Relaxed point defects in Cu2SiTe3 (Cc)

Each is one defect in a periodic cell, named by the atoms that it adds and removes. Nearby atoms may have rearranged, and its site needn't be the most stable one. Unless it was free, the lattice is the bulk crystal's, which may come from another functional.

One interstitial H atom (Cu16HSi8Te24, charge +1), loosely relaxed in r2SCAN+rVV10:
49
Lattice="-5.9425 -6.2662 6.8137 5.9425 -6.2662 -6.8137 8.4403 -6.2662 6.8201" pbc="T T T"
Cu 8.455 -9.355 -3.386
Cu 4.768 -7.318 -3.45
Te 3.673 -5.216 -2.567
Te 3.634 -9.38 -2.53
Te 7.178 -7.339 -2.526
Cu 7.208 -11.46 -0.027
Cu 3.687 -9.442 0.003
Cu 3.62 -5.204 -0.026
Cu 0.1 -3.18 0.008
Si 7.318 -7.354 0.106
Si 0.12 -7.338 0.115
Te 2.533 -7.327 0.813
Te 2.435 -11.48 0.866
Te 9.619 -11.463 0.903
Te 6.067 -9.393 0.885
Te 6.041 -5.21 0.878
Te 2.478 -3.148 0.893
Cu 6.018 -13.589 3.375
Cu 6.106 -9.35 3.418
Cu -1.209 -9.345 3.425
Cu 2.447 -7.274 3.351
Cu 9.675 -15.629 3.481
Si 2.554 -11.517 3.476
Si 9.706 -11.447 3.53
Si -1.071 -5.17 3.513
Si 6.116 -5.155 3.521
Te 4.946 -11.455 4.233
Te 1.285 -9.37 4.18
Te 1.337 -5.186 4.244
Te 4.887 -15.643 4.321
Te 8.428 -13.58 4.308
Te 8.483 -9.385 4.298
Te -2.359 -7.292 4.313
Te 4.855 -7.317 4.284
H 2.415 -9.435 5.709
Cu 8.453 -17.763 6.784
Cu 4.868 -11.496 6.78
Cu 4.965 -15.717 6.857
Cu 1.365 -9.418 6.85
Si -2.234 -7.365 6.934
Si 4.969 -7.309 6.914
Te 3.783 -13.605 7.644
Te 0.18 -7.312 7.644
Te 7.371 -7.344 7.644
Te 7.358 -15.682 7.726
Te 7.282 -11.47 7.709
Te 3.785 -9.412 7.736
Cu 3.674 -13.589 10.185
Te 2.578 -11.479 11.055

One interstitial H atom (Cu16HSi8Te24, charge -1), loosely relaxed in r2SCAN+rVV10:
49
Lattice="-5.9425 -6.2662 6.8137 5.9425 -6.2662 -6.8137 8.4403 -6.2662 6.8201" pbc="T T T"
Cu 4.769 -7.313 -3.451
Te 3.651 -9.404 -2.568
Te 3.711 -5.166 -2.603
Te 7.183 -7.344 -2.541
Cu 3.631 -5.225 -0.056
Cu 7.187 -11.469 0.015
Cu 3.693 -9.414 -0.036
Si 0.122 -7.335 0.135
Si 7.298 -7.347 0.081
Te 2.538 -7.329 0.848
Te 9.616 -11.471 0.901
Te 2.392 -11.406 0.869
Te 6.059 -9.387 0.885
Te 6.029 -5.21 0.883
Te 2.397 -3.224 0.872
H 3.65 -13.502 2.516
Cu 9.701 -15.635 3.422
Cu -1.157 -9.254 3.411
Cu 6.097 -9.349 3.424
Cu 2.42 -7.334 3.395
Cu 2.423 -3.21 3.43
Cu 6.12 -13.583 3.457
Si 2.49 -11.408 3.491
Si 9.733 -11.442 3.535
Si -1.147 -5.285 3.514
Si 6.11 -5.171 3.52
Te 4.929 -11.443 4.232
Te 4.854 -15.653 4.282
Te 8.499 -13.595 4.345
Te 1.24 -9.385 4.31
Te 8.494 -9.368 4.251
Te 4.839 -7.32 4.297
Te 1.258 -5.263 4.283
Te -2.356 -7.273 4.426
Cu 8.42 -17.719 6.744
Cu 4.92 -15.708 6.818
Cu 4.85 -11.487 6.778
Cu 1.339 -9.453 6.829
Cu 8.468 -9.424 6.785
Si 4.947 -7.342 6.926
Te 3.758 -13.601 7.63
Te 7.359 -7.31 7.631
Te 7.311 -15.655 7.691
Te 7.272 -11.469 7.69
Te 3.726 -9.406 7.695
Te 0.25 -7.346 7.71
Si -2.253 -7.354 7.879
Cu 3.772 -13.584 10.176
Te 2.586 -11.485 11.015

One interstitial H atom (Cu16HSi8Te24, atomic moments summing to 0.6 μB), loosely relaxed in r2SCAN+rVV10:
49
Lattice="-5.9425 -6.2662 6.8137 5.9425 -6.2662 -6.8137 8.4403 -6.2662 6.8201" pbc="T T T"
Cu 4.752 -7.31 -3.375
Cu 8.428 -9.359 -3.34
Te 7.172 -7.331 -2.471
Te 3.649 -5.173 -2.541
Te 3.58 -9.347 -2.419
Cu 0.058 -11.518 0.018
Cu 7.219 -11.476 0.012
Si 0.224 -7.188 -0.037
Cu 3.611 -5.221 0.029
Cu 3.708 -9.419 0.098
Cu 0.07 -3.216 0.065
Si 7.29 -7.341 0.164
Te 2.46 -11.47 0.922
Te 9.648 -11.451 0.895
Te 6.095 -9.411 0.934
Te 6.035 -5.184 0.935
Te 2.457 -3.158 0.937
Te 2.566 -7.333 0.955
H -0.407 -8.57 2.245
Cu 5.958 -13.561 3.356
Cu -1.104 -9.361 3.407
Si 9.673 -11.452 3.503
Cu 6.083 -9.325 3.465
Cu 2.401 -7.308 3.479
Si 2.517 -11.477 3.551
Si 6.095 -5.168 3.562
Si -1.127 -5.12 3.595
Te 8.412 -13.612 4.072
Te 4.876 -15.623 4.338
Te 4.928 -11.45 4.261
Te 1.292 -9.411 4.348
Te 8.462 -9.396 4.346
Te -2.392 -7.286 4.321
Te 4.829 -7.304 4.346
Te 1.297 -5.185 4.289
Cu 4.906 -11.486 6.802
Cu 4.878 -15.643 6.874
Cu 1.352 -9.422 6.882
Si -2.253 -7.382 6.95
Si 4.992 -7.339 6.969
Te 7.353 -15.631 7.534
Te 3.752 -13.544 7.705
Te 3.764 -9.413 7.668
Te 7.389 -7.35 7.714
Te 0.157 -7.324 7.652
Te 7.278 -11.499 7.828
Cu 3.628 -13.575 10.25
Cu 3.764 -9.391 10.191
Te 2.566 -11.442 11.098

One interstitial P atom (Cu16PSi8Te24, charge -3), loosely relaxed in r2SCAN+rVV10:
49
Lattice="-5.9425 -6.2662 6.8137 5.9425 -6.2662 -6.8137 8.4403 -6.2662 6.8201" pbc="T T T"
Cu 4.94 -7.282 -3.43
Cu 8.583 -9.351 -3.303
Te 3.574 -5.264 -2.615
Te 3.709 -9.329 -2.503
Te 7.345 -7.31 -2.447
Cu 2.357 -5.242 -0.379
Cu 0.201 -3.446 -0.155
Cu 7.174 -11.464 -0.043
Cu 3.742 -9.312 0.047
Si -0.145 -7.762 0.179
Te 5.116 -5.452 0.239
Cu 0.168 -11.56 0.279
Si 7.262 -7.052 0.353
Te 9.668 -11.352 0.493
Te 6.141 -9.312 0.891
Te 2.276 -7.416 0.932
Te 2.592 -11.393 1.003
Te 2.447 -3.046 0.97
Si 9.695 -11.527 3.085
Cu 6.246 -13.489 3.379
Cu 6.211 -9.359 3.421
Cu 9.733 -15.525 3.467
Cu 2.534 -7.321 3.48
Si -1.024 -5.132 3.506
Si 2.66 -11.465 3.619
Si 6.436 -5.141 3.68
Cu -1.004 -9.431 3.762
Te 8.645 -9.404 4.143
Te 5.098 -15.598 4.202
Te 1.385 -5.175 4.233
Te 5.071 -11.442 4.324
Te 5.017 -7.286 4.268
Te 8.588 -13.412 4.406
Te 1.434 -9.406 4.438
Te -2.248 -7.318 4.358
Cu 5.099 -15.591 6.714
Cu 4.883 -11.387 6.897
Si 5.079 -7.279 6.89
Cu 0.905 -9.757 6.951
Si -2.185 -7.304 6.965
Te 3.872 -13.602 7.626
Te 7.487 -7.509 7.635
Te 0.234 -7.367 7.646
Te 3.75 -9.242 7.696
Te 7.295 -11.615 7.761
Te 7.188 -15.977 8.085
P 1.375 -11.408 8.472
Cu 3.801 -13.479 10.194
Te 2.854 -11.401 11.385

One interstitial P atom (Cu16PSi8Te24, charge -1), relaxed in r2SCAN+rVV10:
49
Lattice="-5.9425 -6.2662 6.8137 5.9425 -6.2662 -6.8137 8.4403 -6.2662 6.8201" pbc="T T T"
Cu 4.862 -7.28 -3.481
Te 3.699 -9.378 -2.708
Te 3.699 -5.228 -2.612
Te 7.17 -7.428 -2.218
Cu 3.866 -9.17 -0.172
Cu 3.602 -5.268 -0.087
Te 2.378 -11.176 0.03
Cu 10.863 -9.471 0.018
Cu 7.183 -11.524 0.064
Si 0.104 -7.359 0.138
Cu 0.096 -3.212 0.057
Si 7.316 -7.426 0.33
Te 5.988 -5.221 0.847
Te 9.613 -11.489 0.921
Te 2.508 -7.321 0.888
Te 2.483 -3.254 0.868
Te 6.04 -9.469 1.026
P 2.143 -12.62 2.032
Cu -1.01 -9.456 3.319
Cu 9.693 -15.635 3.423
Cu 2.416 -7.348 3.437
Si 6.027 -5.189 3.436
Cu 2.422 -3.167 3.42
Cu 6.03 -13.604 3.512
Si 9.716 -11.479 3.539
Cu 6.087 -9.4 3.548
Si -1.087 -5.329 3.571
Si 2.594 -11.559 3.891
Te 4.823 -15.688 4.304
Te 8.461 -13.627 4.347
Te 1.308 -9.442 4.346
Te 8.493 -9.426 4.338
Te -2.233 -7.492 4.315
Te 4.838 -7.339 4.309
Te 1.309 -5.253 4.337
Te 5.017 -11.491 4.476
Cu 8.269 -17.734 6.476
Cu 1.252 -9.367 6.878
Si 4.972 -7.345 6.934
Cu 4.867 -11.486 6.998
Si -2.404 -7.21 7.237
Te 7.33 -15.724 7.627
Te 7.41 -7.303 7.595
Te 3.808 -13.658 7.748
Te 3.674 -9.369 7.708
Te 7.292 -11.49 7.784
Te 0.072 -7.304 7.784
Cu 3.804 -13.675 10.283
Te 2.506 -11.521 10.811

One interstitial P atom (Cu16PSi8Te24, charge -2, atomic moments summing to 0.6 μB), loosely relaxed in r2SCAN+rVV10:
49
Lattice="-5.9425 -6.2662 6.8137 5.9425 -6.2662 -6.8137 8.4403 -6.2662 6.8201" pbc="T T T"
Cu 4.919 -7.335 -3.205
Te 7.387 -7.554 -2.587
Te 3.532 -9.359 -2.508
Te 3.729 -5.194 -2.491
Cu 0.001 -11.498 0.028
Cu 3.675 -9.354 0.017
Si 7.353 -7.278 -0.01
Cu 0.03 -3.169 0.025
Cu 7.093 -11.385 0.056
Cu 3.928 -5.26 0.109
Cu 10.771 -9.476 0.219
Te 2.258 -7.31 0.6
Te 2.47 -3.093 0.716
Te 2.425 -11.383 0.899
Te 6.034 -9.249 0.939
Te 9.569 -11.54 1.01
Te -0.921 -1.078 1.073
P 4.092 -5.662 2.344
Cu 2.674 -7.201 3.227
Cu 2.933 -3.667 3.156
Cu 5.854 -13.513 3.322
Cu 9.542 -15.71 3.546
Si 2.43 -11.458 3.529
Cu -1.136 -9.313 3.482
Cu 6.002 -9.28 3.49
Si -1.167 -5.149 3.525
Si 9.724 -11.494 3.598
Si 5.855 -5.222 3.609
Te 1.337 -9.215 4.046
Te 8.276 -13.605 4.164
Te 4.834 -11.408 4.264
Te 8.42 -9.446 4.311
Te -2.441 -7.286 4.276
Te 1.225 -5.23 4.29
Te 4.969 -15.551 4.529
Te 4.887 -7.365 4.788
Cu 1.577 -9.086 6.528
Si 8.322 -13.689 6.779
Cu 4.796 -11.473 6.832
Si -2.305 -7.266 6.878
Te 0.529 -11.27 7.306
Si 5.093 -7.407 7.287
Te 0.101 -7.312 7.615
Te 3.743 -13.6 7.734
Te 7.214 -11.477 7.706
Te 7.23 -15.727 7.765
Te 3.696 -9.409 7.832
Cu 3.568 -13.595 10.271
Te 2.401 -11.537 11.112

One interstitial Zn atom (Cu16Si8Te24Zn, charge +1, atomic moments summing to 0.6 μB), loosely relaxed in r2SCAN+rVV10:
49
Lattice="-5.9425 -6.2662 6.8137 5.9425 -6.2662 -6.8137 8.4403 -6.2662 6.8201" pbc="T T T"
Cu 8.469 -9.377 -3.4
Cu 4.761 -7.339 -3.363
Te 3.688 -5.191 -2.567
Te 3.588 -9.408 -2.515
Te 7.195 -7.345 -2.545
Cu 3.738 -9.499 0.01
Cu 3.708 -5.2 -0.022
Cu 0.042 -3.169 0.028
Cu 7.238 -11.461 0.093
Si 7.352 -7.36 0.064
Si 0.079 -7.347 0.115
Te 2.537 -7.374 0.772
Te 2.462 -3.097 0.822
Te 2.416 -11.481 0.876
Te 6.087 -9.372 0.92
Te 9.654 -11.495 0.967
Zn 3.586 -5.201 2.465
Cu 6.011 -13.577 3.384
Cu -1.121 -9.345 3.429
Cu 2.482 -7.279 3.373
Cu 9.62 -15.686 3.491
Si 2.532 -11.458 3.497
Cu 6.077 -9.335 3.459
Si -1.122 -5.188 3.512
Si 5.947 -5.192 3.483
Si 9.697 -11.449 3.579
Te 4.927 -11.455 4.247
Te 1.296 -9.369 4.196
Te 8.425 -13.606 4.319
Te 8.463 -9.384 4.323
Te -2.378 -7.327 4.298
Te 1.282 -5.198 4.324
Te 4.884 -15.591 4.404
Te 4.849 -7.347 4.469
Cu 1.438 -9.352 6.695
Cu 8.426 -17.772 6.786
Cu 4.856 -11.493 6.798
Cu 4.935 -15.705 6.934
Si -2.18 -7.303 6.915
Si 4.973 -7.409 7.08
Te 0.263 -11.438 7.553
Te 7.336 -15.687 7.714
Te 3.783 -13.602 7.688
Te 7.271 -11.47 7.72
Te 0.211 -7.352 7.657
Te 7.385 -7.338 7.734
Te 3.714 -9.454 7.772
Cu 3.631 -13.566 10.233
Te 2.452 -11.494 11.064

One interstitial Zn atom (Cu32Si16Te48Zn, charge +2), loosely relaxed in r2SCAN+rVV10:
97
Lattice="14.3828 0 0.0065 -4.6935 0 13.6306 7.1914 -12.5324 0.0032" pbc="T T T"
Cu 7.222 -11.466 0.018
Cu 10.875 -9.448 0.048
Cu 18.058 -9.446 0.018
Cu 7.285 -3.175 0.03
Cu 14.483 -3.188 0.04
Cu 14.417 -11.467 0.147
Si 7.316 -7.316 0.146
Si 14.514 -7.327 0.17
Si 3.721 -1.058 0.165
Si 10.919 -1.074 0.211
Te 6.061 -9.369 0.87
Te 13.251 -9.362 0.929
Te 9.731 -7.329 0.859
Te 16.932 -7.33 0.855
Te 6.023 -5.209 0.921
Te 13.215 -5.215 0.922
Te 2.478 -3.109 0.904
Te 9.663 -3.119 0.912
Te 6.132 -1.081 0.893
Te 13.344 -1.072 0.865
Te 9.631 -11.48 0.954
Te 16.838 -11.484 0.958
Cu 6.084 -9.349 3.407
Cu 9.622 -7.327 3.4
Cu 16.82 -7.335 3.397
Cu 2.507 -3.092 3.432
Cu 9.707 -3.09 3.44
Cu 6.029 -1.059 3.438
Cu 13.223 -1.067 3.411
Cu 13.298 -9.342 3.465
Si 6.142 -5.2 3.545
Si 13.334 -5.193 3.544
Si 9.734 -11.468 3.576
Si 16.938 -11.466 3.582
Te 12.158 -11.456 4.309
Te 19.352 -11.465 4.273
Te 8.469 -9.415 4.279
Te 15.686 -9.418 4.311
Te 4.849 -7.312 4.315
Te 12.037 -7.303 4.326
Te 8.554 -5.199 4.263
Te 15.746 -5.207 4.261
Te 4.889 -3.157 4.305
Te 12.088 -3.153 4.311
Te 1.254 -1.059 4.323
Te 8.453 -1.057 4.318
Cu 4.835 -11.455 6.804
Cu 8.426 -9.429 6.799
Cu 15.748 -9.418 6.832
Cu 1.257 -5.186 6.793
Cu 8.448 -5.197 6.8
Cu 4.979 -3.23 6.828
Cu 12.123 -3.175 6.841
Cu 12.037 -11.427 6.869
Si 4.956 -7.316 6.936
Si 12.209 -7.255 6.934
Si 1.306 -1.054 6.938
Si 8.592 -1.099 6.925
Te 3.771 -1.118 7.64
Te 7.242 -11.469 7.728
Te 14.534 -11.473 7.748
Te 3.732 -9.361 7.728
Te 10.819 -9.281 7.662
Te 7.359 -7.307 7.681
Te 14.597 -7.324 7.681
Te 3.661 -5.212 7.732
Te 10.857 -5.203 7.736
Te 0.118 -3.11 7.724
Te 7.334 -3.109 7.727
Te 10.984 -1.06 7.685
Zn 11.817 -11.406 9.329
Cu 7.265 -7.333 10.221
Cu 14.456 -7.345 10.215
Cu 7.374 -3.116 10.249
Cu 10.878 -1.082 10.229
Cu 3.734 -1.03 10.233
Si 7.297 -11.484 10.343
Cu 3.766 -9.307 10.257
Cu 10.872 -9.333 10.264
Cu 0.18 -3.09 10.256
Si 14.687 -11.504 10.387
Si 3.797 -5.19 10.352
Si 11.003 -5.194 10.362
Te 17.078 -11.45 11.114
Te 13.341 -9.47 11.102
Te 6.141 -9.417 11.147
Te 6.2 -5.204 11.091
Te 13.41 -5.208 11.091
Te 9.746 -3.167 11.14
Te 2.565 -3.132 11.127
Te 9.707 -11.472 11.202
Te 2.487 -7.286 11.153
Te 9.676 -7.279 11.167
Te -1.103 -1.076 11.159
Te 6.165 -1.064 11.174
Cu -1.08 -5.193 13.627
Cu 6.109 -5.198 13.634

One interstitial Zn atom (Cu32Si16Te48Zn), relaxed in r2SCAN+rVV10:
97
Lattice="14.3828 0 0.0065 -4.6935 0 13.6306 7.1914 -12.5324 0.0032" pbc="T T T"
Cu 14.394 -11.504 0.034
Cu 10.883 -9.474 0.047
Cu 3.593 -5.189 0.033
Cu 7.277 -3.219 0.031
Cu 18.052 -9.441 0.136
Si 10.93 -1.086 0.131
Si 7.33 -7.36 0.158
Si 14.445 -7.4 0.2
Si 3.724 -1.086 0.154
Te 13.358 -1.125 0.791
Te 9.614 -11.503 0.93
Te 16.811 -11.513 0.94
Te 6.081 -9.409 0.905
Te 9.744 -7.348 0.862
Te 16.885 -7.326 0.875
Te 6.009 -5.253 0.914
Te 13.216 -5.239 0.927
Te 2.449 -3.109 0.921
Te 9.663 -3.12 0.894
Te 6.136 -1.11 0.874
Te 13.238 -9.45 0.979
Cu 13.254 -1.052 3.326
Cu 6.107 -9.365 3.436
Cu 9.631 -7.354 3.399
Cu 16.812 -7.349 3.417
Cu 2.491 -3.108 3.447
Cu 9.689 -3.103 3.424
Cu 6.023 -1.101 3.414
Cu 13.285 -9.379 3.496
Si 6.133 -5.224 3.529
Si 13.327 -5.218 3.541
Si 9.738 -11.483 3.557
Si 16.935 -11.481 3.566
Te 8.539 -5.224 4.236
Te 12.102 -3.132 4.213
Te 12.147 -11.506 4.287
Te 19.356 -11.491 4.257
Te 8.489 -9.435 4.318
Te 15.681 -9.436 4.326
Te 4.846 -7.332 4.322
Te 12.04 -7.327 4.321
Te 15.735 -5.225 4.297
Te 4.88 -3.187 4.303
Te 1.251 -1.058 4.32
Te 8.443 -1.067 4.318
Cu 12.161 -3.056 6.722
Cu 12.038 -11.47 6.822
Cu 4.845 -11.446 6.791
Cu 8.465 -9.453 6.849
Cu 1.253 -5.186 6.834
Cu 8.377 -5.179 6.765
Cu 4.912 -3.183 6.832
Cu 15.71 -9.449 6.854
Si 4.968 -7.323 6.949
Si 1.368 -1.06 6.947
Si 8.566 -1.077 6.94
Si 12.071 -7.232 6.976
Te 10.814 -5.033 7.513
Te 14.457 -11.489 7.725
Te 3.714 -9.364 7.711
Te 10.858 -9.392 7.707
Te 7.373 -7.317 7.695
Te 14.554 -7.328 7.678
Te 3.673 -5.216 7.74
Te 0.11 -3.091 7.713
Te 7.288 -3.095 7.72
Te 3.779 -1.067 7.67
Te 10.97 -1.033 7.676
Te 7.248 -11.499 7.752
Zn 12.275 -7.562 9.55
Si 11.186 -5.506 10.114
Cu 3.78 -9.439 10.236
Cu 7.233 -7.378 10.239
Cu 7.478 -3.137 10.249
Cu 0.246 -3.024 10.238
Cu 10.857 -1.206 10.226
Cu 3.751 -1.111 10.204
Si 14.621 -11.535 10.339
Cu 10.886 -9.463 10.326
Cu 14.598 -7.296 10.334
Si 7.387 -11.507 10.381
Si 3.834 -5.214 10.365
Te 9.87 -3.4 11.04
Te 9.798 -11.581 11.124
Te 17.023 -11.55 11.068
Te 6.139 -9.478 11.148
Te 6.238 -5.211 11.084
Te 2.602 -3.172 11.131
Te -1.1 -1.072 11.149
Te 6.155 -1.113 11.12
Te 13.373 -9.494 11.218
Te 2.609 -7.371 11.161
Te -0.85 -5.108 11.152
Te 9.589 -7.404 11.279
Cu 2.518 -11.493 13.608
Cu 6.114 -5.211 13.629
Cu 9.801 -3.251 13.559

One interstitial Mg atom (Cu16MgSi8Te24), relaxed in r2SCAN+rVV10:
49
Lattice="-5.9425 -6.2662 6.8137 5.9425 -6.2662 -6.8137 8.4403 -6.2662 6.8201" pbc="T T T"
Cu 4.689 -7.357 -3.375
Cu 8.306 -9.395 -3.328
Te 3.595 -9.446 -2.453
Te 7.097 -7.313 -2.511
Te 3.666 -5.208 -2.522
Cu 0.186 -11.535 -0.032
Cu 3.604 -5.148 0.03
Cu 0.197 -3.159 0.049
Cu 7.251 -11.499 0.084
Cu 3.668 -9.412 0.086
Si 7.23 -7.355 0.091
Si 0.205 -7.35 0.191
Te 9.677 -11.422 0.939
Te 6.061 -9.419 0.925
Te 2.583 -7.289 0.936
Te 2.613 -3.003 0.949
Te 6.03 -5.189 0.951
Te 2.532 -11.465 1.091
Te 6.321 -13.579 1.176
Cu -1.066 -9.476 3.322
Cu 5.966 -9.352 3.45
Cu 9.687 -15.56 3.472
Si 9.718 -11.489 3.549
Cu 2.342 -7.308 3.467
Si -1.197 -5.264 3.482
Si 6.019 -5.196 3.571
Cu 5.971 -13.603 3.663
Si 2.39 -11.385 3.664
Te -2.515 -7.431 3.653
Te 4.831 -11.445 4.317
Te 8.379 -9.453 4.295
Te 1.192 -5.227 4.333
Te 4.765 -15.694 4.355
Te 8.424 -13.581 4.42
Te 4.77 -7.33 4.363
Te 1.177 -9.33 4.451
Mg -4.409 -7.387 5.787
Cu 5.001 -15.681 6.872
Cu 4.924 -11.476 6.853
Si -1.881 -7.144 6.894
Cu 1.363 -9.402 6.974
Si 4.949 -7.34 6.974
Te 7.43 -15.738 7.607
Te 3.703 -13.593 7.559
Te 7.36 -11.441 7.688
Te 7.371 -7.326 7.705
Te 3.773 -9.42 7.757
Cu 3.353 -13.605 10.03
Te 2.541 -11.428 11.025

One interstitial Mg atom (Cu32MgSi16Te48, charge +2), relaxed in r2SCAN+rVV10:
97
Lattice="14.3828 0 0.0065 -4.6935 0 13.6306 7.1914 -12.5324 0.0032" pbc="T T T"
Cu 7.205 -11.466 0.016
Cu 10.859 -9.448 0.035
Cu 18.039 -9.449 0.028
Cu 7.27 -3.192 0.035
Cu 14.463 -3.189 0.032
Cu 14.389 -11.468 0.098
Si 7.3 -7.322 0.141
Si 14.497 -7.32 0.166
Si 3.708 -1.065 0.153
Si 10.895 -1.07 0.209
Te 9.613 -11.483 0.933
Te 16.808 -11.481 0.949
Te 6.046 -9.372 0.871
Te 13.24 -9.362 0.908
Te 9.715 -7.335 0.854
Te 16.914 -7.329 0.855
Te 6.004 -5.219 0.921
Te 13.197 -5.214 0.923
Te 2.459 -3.108 0.898
Te 9.649 -3.122 0.907
Te 6.122 -1.085 0.87
Te 13.324 -1.072 0.855
Cu 6.076 -9.351 3.407
Cu 13.288 -9.332 3.438
Cu 9.608 -7.332 3.394
Cu 16.804 -7.337 3.397
Cu 2.493 -3.093 3.428
Cu 9.692 -3.093 3.436
Cu 6.021 -1.084 3.412
Cu 13.208 -1.071 3.401
Si 9.713 -11.47 3.55
Si 6.128 -5.209 3.542
Si 13.318 -5.197 3.544
Si 16.921 -11.47 3.573
Te 12.148 -11.464 4.23
Te 19.336 -11.468 4.26
Te 8.46 -9.419 4.279
Te 15.668 -9.422 4.302
Te 4.835 -7.319 4.313
Te 12.022 -7.311 4.325
Te 8.54 -5.204 4.258
Te 15.73 -5.209 4.258
Te 4.875 -3.166 4.299
Te 12.074 -3.155 4.309
Te 1.241 -1.06 4.315
Te 8.435 -1.062 4.313
Cu 11.991 -11.438 6.742
Cu 4.816 -11.461 6.789
Cu 8.438 -9.438 6.801
Cu 15.736 -9.413 6.823
Cu 1.249 -5.19 6.789
Cu 8.44 -5.204 6.794
Cu 4.96 -3.227 6.824
Cu 12.114 -3.18 6.838
Si 4.95 -7.321 6.931
Si 12.196 -7.267 6.933
Si 1.296 -1.05 6.931
Si 8.576 -1.116 6.92
Te 3.764 -1.109 7.635
Te 7.224 -11.469 7.712
Te 14.527 -11.474 7.728
Te 3.721 -9.364 7.717
Te 10.834 -9.308 7.671
Te 7.354 -7.317 7.671
Te 14.585 -7.324 7.679
Te 3.654 -5.219 7.725
Te 10.848 -5.21 7.73
Te 0.112 -3.111 7.714
Te 7.316 -3.121 7.722
Te 10.968 -1.065 7.677
Mg 11.944 -11.435 9.333
Cu 3.771 -9.311 10.245
Cu 7.246 -7.326 10.207
Cu 14.452 -7.334 10.21
Cu 0.158 -3.098 10.243
Cu 7.362 -3.117 10.243
Cu 3.68 -1.11 10.244
Cu 10.877 -1.086 10.218
Si 7.298 -11.485 10.324
Cu 10.833 -9.296 10.28
Si 3.787 -5.212 10.344
Si 14.71 -11.489 10.401
Si 10.988 -5.189 10.355
Te 17.094 -11.452 11.116
Te 13.336 -9.453 11.112
Te 6.144 -9.419 11.136
Te 2.482 -7.303 11.146
Te 6.187 -5.204 11.089
Te 13.392 -5.207 11.089
Te 2.532 -3.179 11.133
Te 9.734 -3.161 11.133
Te -1.104 -1.074 11.145
Te 9.714 -11.482 11.168
Te 9.649 -7.257 11.167
Te 6.148 -1.063 11.167
Cu -1.099 -5.194 13.625
Cu 6.092 -5.203 13.631

One interstitial Mg atom (Cu32MgSi16Te48, charge +1, atomic moments summing to 0.6 μB), relaxed in r2SCAN+rVV10:
97
Lattice="14.3828 0 0.0065 -4.6935 0 13.6306 7.1914 -12.5324 0.0032" pbc="T T T"
Cu 18.055 -9.444 0.017
Cu 3.612 -5.19 0.009
Cu 7.282 -3.183 0.013
Si 7.301 -7.326 0.103
Si 14.513 -7.331 0.139
Cu 14.484 -3.129 0.054
Si 3.73 -1.067 0.13
Si 10.922 -1.062 0.141
Te 13.283 -9.421 0.78
Te 9.723 -7.325 0.772
Te 6.143 -1.071 0.847
Te 9.619 -11.48 0.901
Te 16.816 -11.485 0.904
Te 6.06 -9.367 0.876
Te 16.923 -7.33 0.857
Te 6.027 -5.213 0.912
Te 13.233 -5.182 0.855
Te 2.478 -3.101 0.905
Te 9.664 -3.105 0.885
Te 13.323 -1.037 0.888
Cu 13.383 -9.487 3.287
Cu 9.584 -7.344 3.282
Cu 6.028 -9.352 3.402
Cu 16.77 -7.335 3.391
Cu 2.491 -3.107 3.434
Cu 9.744 -3.045 3.409
Cu 6.026 -1.1 3.384
Cu 13.21 -1.097 3.422
Si 9.775 -11.515 3.52
Si 16.933 -11.484 3.531
Si 6.106 -5.23 3.53
Si 13.298 -5.218 3.461
Te 12.109 -7.407 3.99
Te 8.562 -5.169 4.232
Te 12.173 -11.49 4.26
Te 19.339 -11.487 4.265
Te 8.438 -9.471 4.257
Te 15.688 -9.445 4.304
Te 4.806 -7.326 4.306
Te 15.698 -5.212 4.255
Te 4.885 -3.181 4.298
Te 12.084 -3.189 4.334
Te 1.251 -1.062 4.317
Te 8.44 -1.055 4.315
Mg 9.721 -7.355 5.891
Cu 4.867 -11.463 6.793
Cu 12.052 -11.467 6.796
Cu 15.743 -9.47 6.836
Cu 1.268 -5.203 6.8
Cu 8.541 -5.166 6.838
Cu 4.967 -3.189 6.824
Cu 8.514 -9.485 6.856
Si 4.938 -7.319 6.922
Si 12.264 -7.266 6.939
Cu 12.131 -3.167 6.859
Si 1.399 -1.087 6.946
Si 8.579 -1.061 6.942
Te 7.274 -11.521 7.732
Te 14.469 -11.49 7.736
Te 3.743 -9.377 7.706
Te 10.958 -9.365 7.743
Te 7.36 -7.317 7.713
Te 14.651 -7.35 7.71
Te 3.683 -5.202 7.716
Te 0.136 -3.117 7.715
Te 7.338 -3.108 7.718
Te 3.814 -1.078 7.652
Te 10.986 -1.052 7.67
Te 10.938 -5.19 7.894
Cu 3.744 -9.343 10.235
Cu 14.446 -7.333 10.244
Cu 0.164 -3.09 10.245
Cu 7.352 -3.078 10.247
Cu 3.692 -1.099 10.188
Cu 10.888 -1.043 10.207
Cu 10.927 -9.346 10.275
Cu 7.304 -7.339 10.272
Si 7.399 -11.479 10.364
Si 14.582 -11.474 10.368
Si 3.797 -5.206 10.351
Si 10.956 -5.115 10.487
Te 9.816 -11.496 11.042
Te 16.998 -11.456 11.08
Te 6.133 -9.434 11.093
Te 13.319 -9.431 11.116
Te 2.485 -7.31 11.119
Te 6.212 -5.199 11.06
Te 13.398 -5.188 11.107
Te 2.547 -3.168 11.114
Te -1.089 -1.054 11.131
Te 6.091 -1.047 11.144
Te 9.711 -7.288 11.162
Te 9.707 -3.066 11.18
Cu 2.508 -11.457 13.613
Cu 9.742 -11.517 13.572
Cu 6.18 -9.456 13.624
Cu 6.121 -5.177 13.6
